Relaxed structures from a DFT study of the gas-phase oxidative addition Rh(C2H4)(acac) + H2O → RhH(C2H4)(acac)(OH); acac: acetylacetonate

They can include metastable forms and fragments. Learned potentials proposed many of the starting structures.

A free molecule (7 C, 13 H, 3 O and 1 Rh atoms, singlet), relaxed in ωB97X-D3(BJ):
24
pbc="F F F"
Rh -0.778 -0.935 -0.707
C -0.039 -2.791 -1.515
H -0.828 -3.509 -1.271
H 0.95 -2.955 -1.076
C -0.201 -1.912 -2.567
H 0.663 -1.389 -2.987
H -1.115 -1.929 -3.166
C 2.966 0.746 0.664
H 3.196 1.586 1.331
H 3.427 -0.172 1.059
H 3.407 0.933 -0.327
C 1.48 0.519 0.504
O 1.167 -0.448 -0.251
C 0.582 1.364 1.194
H 1.022 2.153 1.803
C -0.817 1.261 1.214
C -1.617 2.212 2.07
H -2.214 1.63 2.789
H -2.323 2.762 1.429
H -0.983 2.925 2.614
O -1.529 0.414 0.573
H -0.668 0.1 -1.773
O -2.57 -1.595 -1.008
H -3.179 -0.968 -0.596

The reactants' complex (7 C, 13 H, 3 O and 1 Rh atoms, singlet), relaxed in ωB97X-D3(BJ):
24
pbc="F F F"
Rh -0.029 1.276 0.366
C -1.255 2.804 -0.33
H -1.819 2.454 -1.201
H -0.675 3.721 -0.491
C -1.655 2.433 0.966
H -1.411 3.072 1.825
H -2.533 1.794 1.112
C -2.047 -2.092 -1.287
H -1.727 -3.118 -1.512
H -2.407 -1.611 -2.209
H -2.892 -2.12 -0.581
C -0.937 -1.253 -0.694
O -1.272 -0.062 -0.421
C 0.334 -1.843 -0.501
H 0.434 -2.887 -0.8
C 1.477 -1.23 0.031
C 2.755 -2.027 0.156
H 3.072 -2.037 1.21
H 2.646 -3.06 -0.2
H 3.548 -1.525 -0.42
O 1.555 -0.021 0.438
O 1.43 2.606 1.207
H 1.219 2.727 2.143
H 2.188 1.997 1.193
